Relaxed structures from a DFT study of one Xe atom in hydrogenated amorphous carbon (a-C:H) with 36% H (modelled as C96H54)

They can include metastable forms, forms that only their symmetry keeps from distorting, and reference structures, such as a clean host or a free molecule. Many lattices were held, and may come from another functional. Learned potentials proposed many of the starting structures, and made any amorphous part.

A cell of the film (96 C and 54 H atoms), relaxed in r2SCAN+rVV10:
150
Lattice="10.7473 0.3536 -0.4012 0.3643 10.5451 0.0131 -0.4098 0.0125 10.3852" pbc="T T T"
C 9.972 5.807 -0.063
H 1.184 2.846 0.001
C 7.704 5.815 0.247
C 3.367 7.911 0.169
C 0.417 7.992 0.197
C 9.772 10.342 0.171
H 3.518 2.213 0.312
H 5.828 2.456 0.32
C 6.387 5.5 0.255
C 8.068 8.331 0.372
H 1.205 4.964 0.464
H 10.531 1.61 0.57
H 3.821 3.922 0.626
H 2.605 6.023 0.754
C 10.29 8.077 0.754
C 6.654 8.752 0.779
C 5.447 6.587 0.883
C 9.71 1.036 1.019
H 8.828 1.692 0.984
C 8.262 6.941 1.039
C 9.252 9.121 0.99
C 9.777 6.727 1.127
H 3.235 8.249 1.203
H 6.681 9.729 1.281
H 4.634 6.09 1.422
C 6.187 7.624 1.778
H 4.199 1.331 2.203
C 7.51 7.115 2.299
C 8.881 9.34 2.432
C 10 0.803 2.522
C 10.304 6.293 2.475
H 1.634 1.86 2.595
H 3.532 3.697 2.719
H 0.363 5.21 2.812
H 4.872 9.083 2.784
H 7.416 6.197 2.89
H 9.824 1.773 3.003
C 5.526 8.237 3.026
H 5.831 2.824 3.141
C 9.336 10.39 3.138
C 1.764 0.953 3.198
H 10.59 3.864 3.221
C 8.032 8.249 3.164
C 0.71 0.124 3.325
C 4.375 1.236 3.282
H 5.1 0.426 3.413
H 4.447 5.804 3.354
H 8.043 3.797 3.473
H 7.779 2.014 3.564
H 4.916 7.525 3.591
C 3.948 3.671 3.734
C 9.998 6.714 3.735
C 4.995 2.544 3.795
C 6.732 8.671 3.841
H 1.205 9.765 3.939
C 3.048 0.901 4.02
C 4.654 4.96 4
H 1.861 3.341 4.123
C 10.08 3.932 4.172
C 9.056 7.771 4.16
C 8.735 3.917 4.298
C 7.685 1.378 4.428
C 8.646 10.73 4.417
H 3.48 10.437 4.471
C 2.78 3.329 4.72
C 10.692 6.157 4.905
C 5.568 5.029 4.969
H 6.15 5.935 5.142
C 6.818 9.207 5.051
C 2.937 1.891 5.239
C 5.455 2.467 5.26
H 2.254 5.285 5.266
C 9.199 8.511 5.288
H 0.815 1.47 5.383
C 10.651 4.636 5.382
C 6.752 1.657 5.532
C 8.205 9.655 5.491
C 8.351 4.201 5.671
H 5.956 9.392 5.69
H 6.375 0.683 5.782
C 2.478 4.367 5.819
H 0.445 8.844 5.784
C 5.739 3.873 5.9
C 1.69 1.507 6.039
C 10.56 8.488 5.955
C 4.273 1.832 6.073
C 0.305 6.71 6.23
H 4.466 0.765 6.264
C 9.471 4.569 6.342
H 10.098 10.802 6.315
H 1.817 0.5 6.474
C 7.171 3.787 6.516
C 1.209 3.961 6.575
H 3.659 5.854 6.732
C 7.379 2.265 6.888
C 3.456 4.81 6.957
C 8.213 10.091 7.035
C 1.503 2.507 7.135
H 5.265 6.657 7.127
C 4.761 4.035 7.154
H 7.393 5.746 7.244
C 8.87 1.831 7.327
C 9.543 10.863 7.261
C 4.241 2.582 7.441
C 0.776 6.288 7.478
H 8.3 9.113 7.522
C 9.834 2.72 7.662
C 7.159 4.76 7.672
C 9.624 4.249 7.816
C 1.166 4.917 7.795
C 7.073 10.756 7.821
C 6.477 1.543 7.926
C -0.001 8.425 7.862
C 2.811 2.462 7.986
C 5.7 4.815 8.203
C 5.347 6.314 8.165
C 10.38 9.89 8.16
C 0.538 2.109 8.303
C 2.607 4.833 8.31
H 2.775 1.441 8.406
C 0.567 7.228 8.426
H 6.445 10.078 8.382
H 0.74 1.063 8.568
C 5.148 2.011 8.575
C 8.307 4.431 8.636
H 6.214 6.851 8.559
H 4.702 1.065 8.918
C 0.216 4.401 8.897
H 8.119 3.421 9.025
C 4.17 6.655 8.997
C 2.523 3.442 9.081
C 3.003 6.014 9.124
H 5.783 8.692 9.053
C 0.996 3.149 9.352
C 5.734 4.301 9.666
H 7.803 8.295 9.671
C 10.576 9.821 9.689
H 6.708 3.846 9.771
C 8.408 5.315 9.84
C 4.949 2.99 9.856
C 0.716 6.884 9.853
H 2.64 8.733 9.882
H 8.568 10.65 9.861
C 5.26 8.755 10.008
H 4.646 9.663 9.976
C 0.12 5.395 10.089
C 3.465 3.159 10.235
C 2.19 6.666 10.235
C 4.376 7.539 10.18
H 0.712 10.079 10.349

A cell of the film with one added Xe (96 C, 54 H and 1 Xe atoms), relaxed in r2SCAN+rVV10:
151
Lattice="10.3163 0.1272 0.0438 0.1271 10.4999 -0.0639 0.0438 -0.0637 10.2282" pbc="T T T"
C 4.469 6.602 0.029
C 3.803 0.304 0.087
C 6.372 8.513 0.093
C 8.23 10.037 0.14
C 5.03 4.103 0.247
C 9.696 10.373 0.241
H 9.638 0.948 0.45
H 6.407 1.63 0.543
H 3.896 7.405 0.499
C 0.983 8.386 0.744
H 8.83 2.928 0.907
C 2.284 9.186 0.856
C 4.755 0.362 1.037
H 3.823 2.563 0.957
C 4.482 5.419 0.975
C 8.822 6.756 1.043
C 7.8 5.581 1.212
C 5.623 1.603 1.298
C 4.808 2.924 1.269
C 2.983 5.218 1.306
C 10.184 6.311 1.41
C 6.55 6.437 1.434
C 0.976 6.958 1.396
H 0.271 1.727 1.512
C 10.226 9.567 1.462
H 7.25 3.024 1.638
C 6.496 9.001 1.567
C 7.787 9.937 1.6
H 0.287 4.084 1.702
C 5.156 9.67 1.82
C 8.313 3.091 1.859
C 5.349 5.836 2.079
C 2.183 6.385 2.084
C 10.037 5.038 2.201
C 8.443 7.657 2.199
C 8.922 9.061 2.166
C 2.736 9.542 2.208
H 2.328 3.279 2.315
C 8.482 4.586 2.293
H 2.885 7.193 2.273
C 6.931 7.684 2.262
C 3.046 4.1 2.444
H 4.852 6.73 2.44
C 10.244 1.49 2.529
C 4.128 9.144 2.499
C 7.589 0.684 2.631
C 6.255 1.354 2.628
C 4.458 3.535 2.646
C 0.467 10.38 2.607
C 8.706 1.872 2.781
H 8.821 7.184 3.106
C 1.873 10.112 3.052
H 0.505 1.944 3.204
C 5.268 4.825 3.231
H 4.304 8.306 3.168
H 8.988 9.293 3.224
H 6.571 7.604 3.299
C 0.34 5.226 3.526
C 1.755 5.818 3.486
H 7.677 0.182 3.598
H 10.233 10.223 3.557
C 5.589 1.63 3.768
C 4.427 2.516 3.76
C 7.985 4.702 3.782
C 2.828 4.806 3.803
H 4.045 6.539 3.848
H 10.037 6.163 3.967
C 4.186 5.498 4.14
H 8.174 5.729 4.072
H 6.408 3.374 4.231
C 6.465 4.45 4.19
H 1.774 6.648 4.197
C 8.657 2.25 4.308
C 0.113 4.03 4.366
C 2.286 10.29 4.495
H 3.204 0.109 4.568
C 8.962 3.773 4.605
H 9.49 1.678 4.747
C 3.548 2.646 4.773
C 1.111 3.337 4.917
C 2.541 3.762 4.873
H 6.322 0.113 5.037
H 1.567 0.583 5.034
C 6.208 1.197 5.074
H 4.168 8.411 5.197
H 8.873 8.741 5.204
C 7.492 1.953 5.292
C 2.153 9.023 5.291
H 9.109 6.578 5.392
H 0.892 2.443 5.495
C 4.745 5.528 5.532
H 7.267 9.415 5.525
H 3.588 1.969 5.624
C 5.955 4.926 5.616
C 3.174 8.188 5.589
H 1.159 8.78 5.672
H 5.553 1.414 5.923
H 2.737 4.235 5.856
C 8.252 6.424 6.037
C 8.083 8.835 5.956
C 8.697 3.838 6.117
C 7.658 2.752 6.347
C 7.588 7.503 6.42
H 1.022 5.486 6.463
H 9.627 3.585 6.632
C 3.09 7.105 6.553
C 4.003 6.078 6.665
C 8.14 5.142 6.764
C 6.62 4.737 6.994
C 0.911 6.233 7.245
H 5.703 8.013 7.336
C 8.546 9.445 7.275
H 8.605 10.539 7.258
C 6.808 3.28 7.386
C 1.919 7.164 7.465
H 9.533 9.048 7.523
C 6.712 7.713 7.652
H 4.01 4.296 7.812
H 2.66 9.953 7.947
C 4.275 5.358 7.973
C 8.907 5.48 8.06
C 10.075 6.431 8.058
C 5.869 5.305 8.257
H 3.851 8.751 8.335
C 7.457 8.958 8.252
H 6.729 9.78 8.308
Xe 1.06 2.018 8.389
H 9.313 4.535 8.447
C 1.829 8.08 8.533
C 6.644 3.044 8.691
C 6.589 6.558 8.719
C 2.872 9.14 8.661
H 6.956 2.105 9.139
C 7.966 6.065 9.116
C 10.004 7.323 9.128
C 3.608 5.804 9.265
C 6.279 4.273 9.503
H 1.925 4.469 9.549
C 0.798 7.958 9.477
H 3.764 1.073 9.609
H 10.298 10.095 9.558
H 4.329 3.773 9.732
C 7.818 8.642 9.699
C 8.687 7.266 9.84
H 5.739 9.113 9.784
H 7.613 0.257 9.881
H 8.417 4.13 9.923
C 2.674 5.114 9.998
C 3.015 9.654 10.045
C 7.656 4.893 10.064
C 5.99 6.995 10.154

A cell of the film with one added Xe (96 C, 54 H and 1 Xe atoms), relaxed in r2SCAN+rVV10:
151
Lattice="10.3163 0.1272 0.0438 0.1271 10.4999 -0.0639 0.0438 -0.0637 10.2282" pbc="T T T"
C 5.963 6.989 -0.009
C 4.481 6.535 0.062
C 8.236 10.009 0.118
C 3.818 0.284 0.151
C 6.373 8.454 0.151
C 9.713 10.352 0.209
C 5.081 4.039 0.271
H 9.645 0.929 0.416
H 3.896 7.329 0.527
H 6.434 1.576 0.552
C 1.008 8.354 0.744
H 8.816 2.893 0.877
C 2.314 9.122 0.879
H 3.867 2.514 0.98
C 4.516 5.35 0.997
C 8.853 6.733 1.028
C 4.786 0.325 1.086
C 7.84 5.549 1.206
C 5.663 1.557 1.321
C 4.852 2.871 1.293
C 3.016 5.133 1.319
H 0.296 1.751 1.444
C 10.216 6.272 1.393
C 1.01 6.914 1.386
C 10.266 9.559 1.444
C 6.581 6.388 1.453
C 6.531 8.96 1.605
C 7.817 9.91 1.588
H 7.263 2.999 1.663
H 0.312 4.041 1.653
C 8.333 3.064 1.845
C 5.192 9.629 1.856
C 5.387 5.773 2.101
C 2.22 6.319 2.074
C 8.961 9.047 2.137
C 10.076 4.99 2.175
C 8.491 7.636 2.185
C 2.77 9.449 2.231
H 2.377 3.199 2.34
C 8.519 4.549 2.275
H 2.931 7.118 2.258
C 6.978 7.64 2.288
C 10.307 1.512 2.473
C 3.087 4.027 2.463
H 4.888 6.666 2.46
C 4.167 9.058 2.498
C 7.646 0.66 2.623
C 6.31 1.32 2.643
C 0.537 10.407 2.575
C 4.502 3.477 2.668
C 8.759 1.861 2.761
H 0.568 1.982 3.135
H 8.898 7.167 3.081
H 4.365 8.186 3.108
C 1.949 10.083 3.067
H 9.017 9.297 3.186
C 5.307 4.767 3.25
H 6.639 7.544 3.33
C 0.395 5.154 3.501
C 1.799 5.751 3.473
H 10.26 10.306 3.5
H 7.758 0.16 3.587
C 5.659 1.599 3.792
C 4.489 2.477 3.796
C 2.868 4.743 3.809
C 8.031 4.666 3.765
H 4.08 6.468 3.855
H 8.216 5.696 4.02
H 10.077 6.068 3.962
H 6.47 3.323 4.221
C 6.507 4.4 4.2
C 4.221 5.433 4.154
H 1.835 6.573 4.191
H 3.408 0.268 4.309
C 8.719 2.238 4.298
C 0.171 3.978 4.365
C 2.533 10.392 4.459
C 9.015 3.758 4.598
H 9.558 1.665 4.724
C 3.625 2.627 4.821
C 2.588 3.722 4.901
H 4.216 8.012 4.913
H 6.506 0.1 4.982
H 1.851 0.721 4.97
C 1.156 3.304 4.966
H 7.773 8.954 4.979
C 6.314 1.159 5.077
Xe 10.368 8.393 5.053
H 8.628 6.663 5.205
C 7.567 1.951 5.293
C 2.64 9.298 5.51
H 0.923 2.456 5.612
C 5.967 4.839 5.641
C 4.765 5.452 5.552
C 3.39 8.169 5.597
H 3.693 1.974 5.689
H 5.662 1.3 5.944
H 2.785 4.221 5.87
H 6.308 9.245 5.934
C 7.993 6.46 6.042
C 7.328 8.843 5.965
C 8.73 3.868 6.103
C 7.729 2.747 6.349
H 1.944 9.436 6.327
H 1.133 5.468 6.525
C 7.232 7.453 6.48
H 9.661 3.661 6.638
C 3.2 7.129 6.599
C 4.038 6.024 6.687
C 8.116 5.164 6.756
C 6.632 4.672 7.028
C 8.077 9.483 7.146
H 7.958 0.078 7.204
H 9.105 9.127 7.191
C 0.995 6.229 7.29
C 6.876 3.229 7.409
C 2 7.186 7.5
H 5.469 7.88 7.585
H 4.018 4.226 7.824
C 6.517 7.633 7.79
C 4.29 5.284 7.996
C 8.918 5.505 8.024
C 10.108 6.452 8.029
H 2.41 10.135 8.127
H 3.758 9.033 8.201
C 5.883 5.224 8.3
C 7.248 8.922 8.296
H 9.331 4.555 8.391
C 1.849 8.115 8.542
H 6.487 9.694 8.463
C 6.721 2.98 8.713
C 2.796 9.261 8.682
C 6.569 6.487 8.792
C 7.984 6.048 9.111
C 10.011 7.344 9.104
H 7.069 2.055 9.163
C 3.63 5.725 9.287
C 6.331 4.204 9.524
C 0.809 7.956 9.477
H 10.312 10.084 9.519
H 1.999 4.32 9.559
H 3.776 1.06 9.679
C 7.789 8.616 9.696
H 4.389 3.704 9.75
C 8.694 7.255 9.822
H 7.623 0.237 9.866
H 8.488 4.118 9.909
H 5.694 9.028 9.877
C 2.711 5.01 10.013
C 7.709 4.861 10.058
C 3.027 9.648 10.092

A cell of the film with one added Xe (96 C, 54 H and 1 Xe atoms), relaxed in r2SCAN+rVV10:
151
Lattice="10.3163 0.1272 0.0438 0.1271 10.4999 -0.0639 0.0438 -0.0637 10.2282" pbc="T T T"
C 6.35 8.578 0.005
C 3.729 0.401 0.108
C 5.007 4.159 0.117
C 8.229 10.076 0.091
C 9.692 10.409 0.24
H 9.628 0.985 0.44
H 6.379 1.653 0.449
H 3.821 7.466 0.398
H 8.9 2.984 0.842
C 4.416 5.468 0.811
C 0.949 8.459 0.808
H 3.813 2.626 0.867
C 2.239 9.283 0.929
C 4.717 0.429 1.015
C 8.795 6.812 0.989
C 7.773 5.635 1.13
C 5.611 1.66 1.221
C 4.799 2.988 1.171
C 2.955 5.223 1.222
C 6.498 6.492 1.319
C 10.154 6.377 1.382
C 0.948 7.025 1.407
H 0.322 1.698 1.484
H 7.289 3.044 1.505
C 6.452 9.053 1.492
C 10.184 9.606 1.483
C 7.755 9.98 1.542
H 0.277 4.146 1.604
C 8.339 3.132 1.772
C 5.118 9.726 1.785
C 5.288 5.886 1.934
C 2.175 6.411 2.015
C 10.026 5.085 2.127
C 8.384 7.697 2.142
C 8.864 9.098 2.14
H 2.335 3.312 2.244
C 8.477 4.631 2.215
H 2.895 7.208 2.194
C 6.872 7.726 2.171
H 4.776 6.77 2.304
C 2.7 9.605 2.291
C 3.049 4.139 2.37
C 6.26 1.423 2.548
C 10.258 1.512 2.506
C 4.113 9.218 2.523
C 7.582 0.739 2.557
C 4.459 3.586 2.556
C 8.716 1.915 2.708
C 0.412 10.396 2.651
H 8.744 7.212 3.05
C 5.258 4.879 3.117
H 0.508 1.983 3.172
H 6.494 7.628 3.2
H 4.321 8.383 3.191
H 8.894 9.319 3.201
C 1.793 10.065 3.164
C 1.758 5.845 3.415
H 7.658 0.247 3.529
C 0.341 5.259 3.452
H 10.114 10.283 3.571
C 5.593 1.684 3.688
C 4.429 2.561 3.671
C 7.995 4.747 3.698
C 2.832 4.837 3.729
H 4.054 6.58 3.803
H 10.044 6.199 3.897
H 8.191 5.77 4.001
H 6.418 3.423 4.104
C 6.482 4.501 4.079
C 4.192 5.528 4.061
H 1.777 6.671 4.129
C 8.657 2.295 4.23
C 0.117 4.062 4.284
C 8.968 3.812 4.523
C 2.123 10.163 4.647
H 9.487 1.725 4.676
C 3.54 2.675 4.679
H 3.171 10.476 4.718
C 1.113 3.366 4.828
C 2.538 3.792 4.794
H 6.31 0.162 4.974
C 6.207 1.25 4.998
H 1.394 0.458 5.17
C 7.496 1.999 5.214
H 8.985 8.776 5.176
H 3.936 8.296 5.26
H 0.898 2.468 5.402
C 4.762 5.508 5.447
H 9.196 6.609 5.359
H 7.384 9.484 5.444
H 3.578 1.981 5.518
C 5.988 4.949 5.518
C 1.961 8.898 5.483
H 5.551 1.481 5.843
H 2.7 4.256 5.788
C 2.989 8.065 5.758
H 0.981 8.706 5.929
C 8.169 8.88 5.9
C 8.725 3.875 6.037
C 8.317 6.466 5.98
C 7.684 2.789 6.272
C 7.647 7.549 6.343
H 9.664 3.631 6.537
C 4.063 5.99 6.621
C 8.184 5.181 6.693
C 3.12 6.971 6.708
C 6.66 4.772 6.913
H 5.738 8.064 7.223
C 8.599 9.476 7.236
H 8.557 0.069 7.294
C 6.844 3.317 7.313
H 9.568 9.054 7.519
C 6.74 7.758 7.558
C 1.188 5.822 7.697
H 4.085 4.227 7.79
C 4.345 5.292 7.918
C 8.951 5.505 7.998
C 2.32 6.802 7.998
H 2.438 9.939 8.008
C 10.222 6.381 8.072
C 5.902 5.325 8.185
C 7.478 9.003 8.178
H 6.757 9.832 8.215
Xe 0.97 2.014 8.283
H 9.303 4.543 8.387
H 3.828 8.946 8.364
C 6.674 3.084 8.618
C 6.596 6.605 8.629
C 1.952 8.009 8.743
C 2.821 9.201 8.732
C 3.428 5.953 9.005
C 7.984 6.116 9.034
H 6.987 2.148 9.071
C 10.058 7.338 9.115
C 6.301 4.32 9.416
H 3.677 1.166 9.626
H 4.345 3.792 9.58
H 2.522 3.982 9.62
C 0.837 7.969 9.559
C 7.818 8.693 9.63
H 10.326 10.125 9.578
H 5.745 9.206 9.693
H 7.634 0.306 9.824
C 8.698 7.311 9.772
H 8.429 4.185 9.866
H 1.453 5.33 9.874
C 7.662 4.944 9.988
C 2.489 5.015 9.971
C 5.945 7.063 10.032
C 4.408 6.615 10.098
C 2.94 9.76 10.106

A cell of the film with one added Xe (96 C, 54 H and 1 Xe atoms), relaxed in r2SCAN+rVV10:
151
Lattice="10.3738 -0.4074 0.0227 -0.4017 10.5563 0.1752 0.0237 0.1785 10.1646" pbc="T T T"
C 5.789 2.366 0.221
C 5.986 4.867 0.206
C 5.138 7.26 0.175
C 3.76 9.361 0.334
C 5.004 3.73 0.364
H 1.312 9.453 0.372
C 3.413 1.454 0.545
C 4.99 1.083 0.635
H 9.626 5.964 0.564
C 0.773 2.284 0.827
H 6.684 2.446 0.845
C 6.178 6.255 0.78
H 7.209 8.944 0.793
H 10.148 2.317 0.888
C 8.704 6.438 0.899
H 2.095 6.435 0.985
H 2.848 0.672 1.063
C 3.166 6.305 1.125
H 3.05 9.732 1.073
C 3.08 2.72 1.221
C 4.558 8.365 1.159
H 0.707 1.344 1.403
C 1.837 3.152 1.412
H 1.215 8.095 1.379
C 4.109 3.709 1.54
H 1.122 5.168 1.907
C 6.95 8.957 1.854
C 5.43 0.33 1.973
C 3.331 4.975 1.973
C 5.468 9.316 2.041
H 7.419 1.167 2.113
C 8.582 6.962 2.123
C 3.706 7.44 2.099
C 1.875 4.442 2.221
C 6.176 6.479 2.326
H 7.617 9.69 2.315
H 4.733 3.364 2.373
C 1.383 8.338 2.414
H 4.55 0.292 2.627
C 7.255 7.591 2.553
H 9.968 9.094 2.622
C 6.557 0.968 2.764
H 9.532 4.234 2.831
H 6.577 5.577 2.815
C 4.727 6.734 3.047
C 9.72 6.991 3.03
C 2.571 8.046 2.969
C 0.115 8.694 3.132
H 5.268 9.039 3.079
C 4.001 5.358 3.328
H 8.37 2.803 3.435
H 6.914 0.188 3.452
H 4.845 4.692 3.538
H 7.323 7.813 3.626
C 6.386 2.138 3.68
C 1.847 4.239 3.733
C -0.126 6.406 3.716
C 9.802 4.613 3.824
Xe 2.196 0.996 3.898
H 2.273 3.249 3.852
C 7.448 2.876 3.998
H 0.163 3.106 4.282
H 0.749 6.632 4.326
H 4.52 3.03 4.364
C 0.5 4.148 4.441
H 8.898 4.581 4.418
C 2.958 5.015 4.398
C 4.923 7.384 4.389
C 2.674 8.258 4.426
C 0.248 8.986 4.617
C 5.303 2.341 4.695
H 4.788 1.407 4.92
H 5.869 7.194 4.898
H -0.102 9.989 4.868
C 3.924 7.97 5.085
H 9.945 7.917 5.191
C 1.618 8.77 5.157
C 7.39 3.469 5.381
H 7.367 4.566 5.427
H 9.061 2.159 5.496
H 5.567 10.359 5.604
C 3.095 4.754 5.728
H 8.642 6.603 5.676
H 5.063 5.534 5.793
C 6.079 2.875 5.925
C 0.649 4.249 5.943
C 6.709 0.273 6.066
H 3.582 10.389 6.077
C 8.575 2.85 6.194
H 7.753 9.244 6.211
H 3.793 2.072 6.537
C 1.913 4.257 6.516
C 4.396 5.001 6.476
C 4.06 8.359 6.541
C 1.806 9.322 6.471
H 9.678 0.706 6.604
C 7.458 10.229 6.569
C 6.518 1.598 6.745
C 8.457 6.224 6.676
H 5.122 8.602 6.708
C 9.739 3.744 6.795
C 3.241 9.626 6.795
C 5.182 3.697 6.933
H -0.238 9.39 7.001
C 8.773 0.535 7.215
H 2.45 1.192 7.288
C 7.945 1.889 7.271
C 9.089 5.045 7.266
C 0.771 9.693 7.262
C 4.312 2.522 7.379
H 6.979 7.638 7.447
C 4.072 5.927 7.637
C 7.576 6.74 7.566
C 3.72 7.337 7.601
C 5.478 1.615 7.921
C 2.085 3.673 7.887
H 9.807 1.997 7.982
C 2.643 0.661 8.221
C 10.003 3.039 8.15
C 3.364 10.175 8.192
C 5.715 3.921 8.367
C 5.002 0.328 8.504
C 3.357 3.028 8.475
C 8.632 4.898 8.53
C 9.298 -0.05 8.551
C 0.999 3.269 8.581
H 8.947 9.415 8.598
C 1.02 10.354 8.59
C 7.747 2.422 8.702
C 7.579 5.928 8.838
C 6.239 2.583 8.901
C 4.023 5.505 8.923
C 3.374 7.726 8.858
C 0.362 0.686 9.111
C 8.825 3.517 9.052
C 6.436 5.01 9.09
C 4.355 4.069 9.16
H 8.544 0.065 9.336
C 2.743 1.796 9.289
C 3.007 9.087 9.264
H 8.023 1.619 9.388
H 0.916 8.323 9.413
C 1.182 2.099 9.515
H 5.616 7.921 9.468
C 1.485 9.253 9.532
C 5.004 0.148 9.827
H 7.534 7.807 9.842
C 3.841 6.679 9.88
H 0.246 0.257 10.113
H 9.026 3.499 10.126
C 7.572 6.762 10.163

A cell of the film with one added Xe (96 C, 54 H and 1 Xe atoms), relaxed in r2SCAN+rVV10:
151
Lattice="10.3738 -0.4074 0.0227 -0.4017 10.5563 0.1752 0.0237 0.1785 10.1646" pbc="T T T"
C 5.745 2.28 0.229
C 5.955 4.813 0.248
C 5.135 7.19 0.175
H 1.178 9.211 0.209
C 3.709 9.279 0.29
C 4.972 3.663 0.379
C 4.937 1.001 0.64
C 3.384 1.359 0.563
H 9.714 6.346 0.661
C 6.172 6.197 0.843
H 7.123 8.872 0.834
C 0.793 2.09 0.854
H 6.62 2.315 0.868
H 2.071 6.33 0.936
H 10.128 1.98 0.974
C 8.739 6.663 1.03
H 2.973 9.634 1.008
H 2.822 0.567 1.069
C 3.14 6.216 1.097
C 4.519 8.294 1.124
C 3.054 2.609 1.27
H 1.247 7.88 1.28
H 0.856 1.118 1.372
C 1.801 3.014 1.475
C 4.071 3.622 1.55
Xe 8.478 3.816 1.742
H 1.061 5.053 1.889
C 6.853 8.932 1.891
C 5.329 0.26 1.992
C 3.281 4.884 1.969
C 5.37 9.26 2.045
C 3.681 7.363 2.056
H -0.273 9.622 2.115
H 7.329 1.034 2.161
C 1.817 4.341 2.237
C 1.435 8.346 2.232
C 8.574 7.159 2.264
H 7.519 9.682 2.321
H 4.706 3.296 2.381
C 6.14 6.447 2.377
H 4.426 0.238 2.623
C 7.168 7.609 2.642
C 6.464 0.847 2.813
C 2.602 8.096 2.842
C 0.243 8.99 2.85
H 6.548 5.57 2.901
C 4.672 6.665 3.037
H 5.147 8.964 3.071
C 9.738 7.37 3.167
C 3.953 5.276 3.315
H 6.799 0.034 3.47
H 1.405 0.258 3.525
H 4.816 4.631 3.511
H 9.005 4.907 3.641
H 7.155 7.851 3.713
C 6.354 2.001 3.751
H 8.446 2.286 3.759
C 1.737 4.198 3.768
H 1.941 3.13 3.975
C -0.108 6.902 4.016
C 0.641 9.831 4.053
C 7.483 2.581 4.15
H 10.197 3.113 4.248
C 9.777 5.157 4.347
C 2.738 8.478 4.261
H 4.529 3.066 4.363
C 2.93 4.9 4.393
C 4.83 7.286 4.382
C 0.414 4.402 4.519
H 0.796 7.196 4.542
C 5.259 2.332 4.71
H -0.234 10.041 4.679
H 4.665 1.437 4.932
H 5.729 7.018 4.937
C 1.749 9.221 4.861
C 3.861 7.968 5.021
H 7.407 4.457 5.289
H 9.24 5.19 5.281
C 7.407 3.365 5.412
H 9.134 2.149 5.587
H 5.536 10.323 5.573
C 3.094 4.653 5.725
H 5.063 5.44 5.771
C 6.069 2.828 5.95
C 0.659 4.216 5.986
C 6.674 0.213 6.054
H 9.045 6.858 6.08
H 3.735 10.386 6.088
H 7.678 9.15 6.202
C 8.584 2.818 6.258
C 1.835 9.55 6.264
C 1.927 4.166 6.533
C 4.398 4.922 6.466
C 4.001 8.318 6.487
H 9.621 0.608 6.561
H 3.798 2.035 6.552
H 5.074 8.527 6.643
C 7.403 10.14 6.567
C 6.501 1.534 6.745
C 3.264 9.638 6.74
H -0.228 9.668 6.699
C 9.771 3.714 6.846
C 5.192 3.643 6.958
C 8.713 6.305 6.951
C 0.782 9.829 7.065
C 8.738 0.438 7.199
H 2.493 1.176 7.298
C 7.93 1.797 7.282
C 4.319 2.467 7.4
C 9.211 5.013 7.435
C 4.065 5.862 7.607
C 3.691 7.274 7.554
H 7.213 7.667 7.741
H 9.892 1.873 7.823
C 7.759 6.73 7.799
C 5.475 1.553 7.929
C 2.097 3.584 7.902
C 10.032 2.905 8.091
C 2.657 0.608 8.211
C 3.365 10.121 8.161
C 5.734 3.865 8.397
C 9.301 -0.154 8.515
C 4.997 0.264 8.502
C 3.367 2.961 8.497
H 8.987 9.316 8.533
C 1.018 10.306 8.486
C 1.008 3.175 8.587
C 7.741 2.287 8.715
C 8.709 4.764 8.669
C 3.378 7.658 8.817
C 6.234 2.508 8.917
C 4.029 5.446 8.897
C 8.882 3.304 9.012
C 7.659 5.82 8.993
C 0.368 0.601 9.06
H 0.927 8.192 9.1
C 4.358 4.015 9.167
C 6.459 4.95 9.152
C 2.99 9.013 9.197
H 8.555 -0.083 9.314
C 2.742 1.716 9.305
H 7.967 1.459 9.392
C 1.446 9.125 9.354
C 1.186 2.003 9.515
H 5.634 7.825 9.466
C 4.968 0.072 9.823
C 3.842 6.611 9.854
H 7.465 7.733 9.883
H 9.239 3.122 9.998
H -0.125 10.689 10.22
C 7.587 6.726 10.29
